Relaxed crystal structures

CoOs (Pmma), relaxed in r2SCAN:
{"group": "Pmma", "cell": {"a": 4.157, "b": 2.65, "c": 4.456}, "sites": [["Co", "2e", 0.25, 0, 0.161], ["Os", "2f", 0.25, 0.5, 0.6715]]}

FeIr (Pmma), no spin, relaxed in r2SCAN:
{"group": "Pmma", "cell": {"a": 4.108, "b": 2.637, "c": 4.483}, "sites": [["Fe", "2e", 0.25, 0, 0.1595], ["Ir", "2f", 0.25, 0.5, 0.6805]]}

FeRh (R-3m), relaxed in r2SCAN:
{"group": "R-3m", "cell": {"a": 2.672, "c": 12.693}, "sites": [["Fe", "3a", 0, 0, 0], ["Rh", "3b", 0, 0, 0.5]]}
